Relaxed surfaces of Sr3SbBO3 (P63/mmc)

Miller indices refer to the conventional cell with roughly a = 5.4 Å, c = 13.8 Å. A slab's termination, or an adsorbate's site, needn't be the most stable one. Unless it was free, the lattice is the bulk crystal's, which may come from another functional.

A (11-28) slab (16 B, 48 O, 16 Sb and 48 Sr atoms), relaxed in r2SCAN:
128
Lattice="9.2565 0 0 0 25.3755 0 0 0 26.7701" pbc="T T F"
O 2.603 4.262 7.872
O 6.653 16.95 7.872
Sr 5.931 12.417 8.339
Sr 3.325 25.105 8.339
B 1.806 3.261 8.376
Sb 4.417 9.585 8.409
B 7.451 15.949 8.376
Sb 4.839 22.272 8.409
Sr 4.676 3.139 8.466
Sr 4.581 15.827 8.466
Sr 2.761 6.556 8.563
Sr 6.495 19.244 8.563
O 2.451 2.017 8.67
O 0.486 3.348 8.698
O 6.806 14.705 8.67
O 8.771 16.035 8.698
O 6.918 2.162 9.234
O 2.338 14.849 9.234
Sr 0.006 1.169 9.748
Sr 9.251 13.857 9.748
O 4.887 0.99 9.755
B 6.283 1.078 9.807
Sr 1.546 10.34 9.76
O 4.369 13.678 9.755
B 2.973 13.765 9.807
Sr 7.711 23.028 9.76
Sr 8.015 4.411 9.904
Sb 9.23 7.452 9.91
Sr 1.242 17.099 9.904
Sb 0.026 20.14 9.91
O 7.004 0.065 10.407
O 2.253 12.752 10.407
O 7.003 12.435 10.49
O 2.253 25.123 10.49
Sr 6.166 8.213 10.925
Sr 3.09 20.901 10.925
Sb 4.658 5.071 11.109
Sb 4.598 17.759 11.109
B 7.691 11.457 11.21
O 9.067 11.488 11.211
B 1.566 24.145 11.21
O 0.189 24.175 11.211
Sr 4.55 11.383 11.305
Sr 4.707 24.071 11.305
Sr 3.101 1.982 11.376
Sr 6.156 14.67 11.376
O 6.989 10.49 11.893
O 2.267 23.178 11.893
O 2.356 10.262 12.121
O 6.901 22.95 12.121
Sr 1.546 5.974 12.501
Sr 7.711 18.662 12.501
Sb 0.038 2.842 12.673
B 3.054 9.217 12.719
O 4.438 9.213 12.676
Sr 9.223 9.188 12.743
Sb 9.218 15.529 12.673
Sr 0.033 21.876 12.743
O 4.819 21.9 12.676
B 6.202 21.905 12.719
Sr 1.482 12.497 12.855
Sr 7.774 25.185 12.855
O 2.367 8.199 13.344
O 6.89 20.887 13.344
O 6.995 7.967 13.426
O 2.262 20.655 13.426
Sr 6.11 3.669 13.915
Sr 3.146 16.357 13.915
Sr 4.595 6.978 14.027
Sr 4.661 19.666 14.027
Sb 4.59 0.637 14.097
B 7.683 6.949 14.051
O 9.066 6.954 14.094
Sb 4.666 13.325 14.097
O 0.191 19.641 14.094
B 1.574 19.637 14.051
Sr 6.174 10.193 14.269
Sr 3.083 22.88 14.269
O 6.984 5.904 14.649
O 2.273 18.592 14.649
O 2.361 5.676 14.877
O 6.895 18.364 14.877
Sr 1.528 1.497 15.394
Sr 7.729 14.184 15.394
Sr 9.178 4.784 15.465
Sr 0.079 17.471 15.465
B 3.063 4.709 15.56
O 4.439 4.679 15.559
O 4.817 17.367 15.559
B 6.194 17.397 15.56
Sb 0.03 11.096 15.661
Sb 9.226 23.783 15.661
Sr 1.538 7.953 15.845
Sr 7.719 20.641 15.845
O 2.375 3.731 16.28
O 6.881 16.419 16.28
O 6.881 3.414 16.363
O 2.375 16.102 16.363
Sb 4.602 8.714 16.86
Sr 3.387 11.755 16.866
Sb 4.655 21.402 16.86
Sr 5.87 24.443 16.866
Sr 4.622 2.31 17.022
B 7.601 2.401 16.963
O 8.998 2.489 17.015
Sr 6.174 5.826 17.01
Sr 4.634 14.998 17.022
B 1.655 15.089 16.963
O 0.259 15.176 17.015
Sr 3.082 18.514 17.01
O 6.967 1.317 17.536
O 2.29 14.005 17.536
O 4.142 0.131 18.072
O 2.177 1.461 18.1
O 5.114 12.819 18.072
O 7.079 14.149 18.1
Sr 7.389 9.61 18.207
Sr 1.867 22.298 18.207
Sr 9.209 0.34 18.304
Sr 0.047 13.027 18.304
B 2.823 0.218 18.394
Sr 1.303 3.749 18.431
Sb 9.045 6.582 18.361
B 6.434 12.906 18.394
Sr 7.953 16.437 18.431
Sb 0.211 19.27 18.361
O 7.232 11.904 18.898
O 2.025 24.592 18.898

A (10-13) slab (8 B, 24 O, 8 Sb and 24 Sr atoms), relaxed in r2SCAN with the first 23 atoms held:
64
Lattice="5.3442 0 0 2.6721 19.4866 0 0 0 28.6593" pbc="T T F"
B 2.672 17.488 12.03
Sr 2.672 4.764 12.301
O 2.672 7.308 12.46
O 3.871 16.995 12.515
O 6.818 16.995 12.515
Sr 5.344 7.195 12.571
Sb 2.672 1.499 13.383
Sr 2.672 15.289 14.195
O 1.199 5.49 14.25
O 4.146 5.49 14.25
O 5.344 15.176 14.306
Sr 5.344 17.72 14.465
B 5.344 4.996 14.736
Sr 2.672 7.427 15.006
Sb 5.344 9.593 15.007
Sr 2.672 11.759 15.007
B 5.344 14.19 15.277
Sr 5.344 1.466 15.549
O 5.344 4.01 15.707
Sr 2.672 3.897 15.818
O 4.146 13.697 15.763
O 6.543 13.697 15.763
Sb 2.672 17.688 16.63
O 2.672 2.168 7.607
Sr 5.344 2.54 7.909
O 4.131 12.186 8.05
O 6.558 12.186 8.05
Sr 2.672 14.073 8.168
B 5.344 11.647 8.321
Sb 5.344 16.314 8.506
Sr 2.672 18.286 8.586
B 2.672 1.325 8.662
O 5.344 10.374 9.015
O 1.462 0.872 9.236
O 3.882 0.872 9.236
Sr 5.344 7.973 9.236
Sr 2.672 10.712 9.224
Sb 5.344 4.835 10.212
Sr 5.344 18.605 10.89
O 1.477 8.735 10.954
O 3.867 8.735 10.954
O 2.672 18.499 11.08
Sr 5.344 1.544 11.198
B 2.672 8.257 11.462
Sr 5.344 15.063 11.635
Sr 5.344 10.739 11.676
Sb 2.672 12.863 11.806
Sr 5.344 12.03 17.328
O 2.672 11.82 17.554
O 1.464 2.13 17.682
O 3.88 2.13 17.682
Sr 2.672 14.329 17.799
B 2.672 1.573 18.093
Sr 5.344 4.344 18.144
Sb 2.672 6.287 18.277
Sr 5.344 8.532 18.277
Sr 5.344 17.406 18.544
B 2.672 10.916 18.607
O 2.672 0.453 18.931
Sr 5.344 0.614 18.913
O 1.448 10.501 19.118
O 3.896 10.501 19.118
Sb 5.344 14.474 19.809
Sr 5.344 11.488 20.692

A (10-12) slab (6 B, 18 O, 6 Sb and 18 Sr atoms), relaxed in r2SCAN:
48
Lattice="5.3442 0 0 0 16.5113 0 0 0 26.8976" pbc="T T F"
O 2.672 2.505 7.627
Sr 0 2.929 7.885
Sr 0 8.435 8.238
B 2.672 1.884 8.829
Sr 0 15.939 9.313
O 1.462 1.551 9.478
O 3.883 1.551 9.478
O 1.449 9.627 9.633
O 3.895 9.627 9.633
Sb 2.672 13.896 9.62
Sb 0 5.652 9.657
Sr 0 11.77 10.039
B 2.672 9.312 10.214
Sr 0 2.664 11.339
O 2.672 8.619 11.417
Sr 2.672 0.247 11.522
Sr 0 8.477 11.646
O 0 0.165 11.664
Sr 2.672 6.05 11.684
B 0 15.898 12.812
Sr 2.672 13.452 12.981
Sb 2.672 3.066 13.449
Sb 0 11.322 13.449
O 1.199 15.511 13.378
O 4.145 15.511 13.378
O 1.199 7.133 13.519
O 4.145 7.133 13.519
Sr 2.672 9.192 13.917
B 0 6.746 14.085
Sr 2.672 0.083 15.213
O 0 5.967 15.233
Sr 0 14.167 15.252
Sr 2.672 5.886 15.376
O 2.672 14.025 15.481
Sr 0 3.469 15.559
B 2.672 13.332 16.683
Sr 0 10.874 16.858
Sb 0 0.48 17.241
Sb 2.672 8.748 17.277
O 1.449 13.017 17.265
O 3.895 13.017 17.265
O 1.462 4.581 17.42
O 3.883 4.581 17.42
Sr 0 6.705 17.585
B 2.672 4.249 18.068
Sr 0 14.209 18.66
Sr 0 3.203 19.013
O 2.672 3.628 19.27

A (11-24) slab (10 B, 30 O, 10 Sb and 30 Sr atoms), relaxed in r2SCAN:
80
Lattice="9.2565 0 0 0 17.3547 0 0 0 25.7094" pbc="T T F"
O 2.772 6.829 7.64
O 6.484 15.506 7.64
Sr 7.187 0.358 7.948
Sr 2.069 9.036 7.948
Sb 0.294 2.211 8.677
B 1.943 6.402 8.658
Sb 8.963 10.889 8.677
B 7.314 15.08 8.658
Sr 4.772 6.294 8.843
Sr 4.484 14.972 8.843
O 0.723 6.987 8.887
O 8.534 15.665 8.887
O 2.467 5.504 9.584
O 6.79 14.181 9.584
Sr 3.129 3.155 9.741
Sr 6.127 11.832 9.741
Sr 7.996 7.998 9.816
Sr 1.261 16.675 9.816
O 6.966 5.733 9.924
O 2.29 14.41 9.924
Sr 0.05 4.869 10.498
Sr 9.206 13.546 10.498
Sb 4.796 0.402 10.599
Sb 4.46 9.079 10.599
O 4.939 4.762 10.764
B 6.328 4.867 10.796
O 4.318 13.439 10.764
B 2.928 13.544 10.796
Sr 7.941 1.699 11.703
O 7.032 4.086 11.688
Sr 1.316 10.376 11.703
O 2.225 12.763 11.688
O 2.402 3.9 11.948
O 6.854 12.578 11.948
Sr 3.074 6.258 11.993
Sr 6.183 14.935 11.993
O 0.316 3.142 12.855
B 1.683 3.142 12.855
Sr 4.834 3.142 12.855
Sb 0 7.48 12.855
Sr 4.422 11.819 12.855
B 7.573 11.819 12.855
O 8.94 11.819 12.855
Sb 0 16.158 12.855
Sr 3.074 0.026 13.717
Sr 6.183 8.703 13.717
O 2.402 2.383 13.762
O 6.854 11.06 13.762
O 7.032 2.197 14.022
Sr 7.941 4.584 14.006
O 2.225 10.875 14.022
Sr 1.316 13.262 14.006
B 6.328 1.417 14.914
O 4.939 1.522 14.946
B 2.928 10.094 14.914
O 4.318 10.199 14.946
Sb 4.796 5.882 15.11
Sb 4.46 14.559 15.11
Sr 0.05 1.414 15.212
Sr 9.206 10.092 15.212
O 6.966 0.551 15.786
O 2.29 9.228 15.786
Sr 1.261 6.963 15.893
Sr 7.996 15.64 15.893
Sr 3.129 3.129 15.968
Sr 6.127 11.806 15.968
O 2.467 0.78 16.125
O 6.79 9.457 16.125
O 8.534 7.973 16.822
O 0.723 16.651 16.822
Sr 4.484 8.666 16.867
Sr 4.772 17.344 16.867
Sb 0.294 4.072 17.032
Sb 8.963 12.749 17.032
B 7.314 8.558 17.052
B 1.943 17.236 17.052
Sr 7.187 5.925 17.761
Sr 2.069 14.602 17.761
O 6.484 8.132 18.069
O 2.772 16.809 18.069

A (0001) slab (6 B, 18 O, 6 Sb and 18 Sr atoms), relaxed in r2SCAN with the first 21 atoms held:
48
Lattice="9.2565 0 0 4.6282 8.0163 0 0 0 29.0726" pbc="T T F"
Sr 0 0 12.638
B 3.085 0 12.638
O 4.47 0 12.638
O 2.393 1.199 12.638
O 7.022 1.473 12.638
Sr 4.628 2.672 12.638
B 7.714 2.672 12.638
O 9.098 2.672 12.638
O 7.022 3.871 12.638
O 2.393 4.146 12.638
B 3.085 5.344 12.638
O 4.47 5.344 12.638
Sr 9.256 5.344 12.638
O 11.65 6.543 12.638
O 7.022 6.818 12.638
Sr 6.171 0 14.536
Sr 1.543 2.672 14.536
Sr 6.171 5.344 14.536
Sb 0 0 16.057
Sb 4.628 2.672 16.057
Sb 9.256 5.344 16.057
Sr 3.085 0 8.05
Sr 7.714 2.672 8.05
Sb 0.066 0.115 9.212
Sb 4.694 2.558 9.212
Sb 9.124 5.344 9.212
Sr 1.584 2.744 10.72
Sr 6.088 5.344 10.72
Sr 10.84 7.945 10.72
Sr 3.085 0 17.534
Sr 7.714 2.672 17.534
Sr 3.085 5.344 17.615
O 6.911 1.111 19.279
O 2.282 1.561 19.279
O 9.467 2.757 19.279
O 6.763 4.148 19.279
O 6.763 6.54 19.279
O 9.467 7.931 19.279
Sr 0.123 0.213 19.406
Sr 4.751 2.459 19.406
B 1.573 2.724 19.388
B 6.111 5.344 19.388
Sr 9.01 5.344 19.406
B 10.829 7.964 19.388
O 2.257 3.91 19.672
O 4.742 5.344 19.672
O 11.514 6.779 19.672
Sr 3.085 5.344 21.218
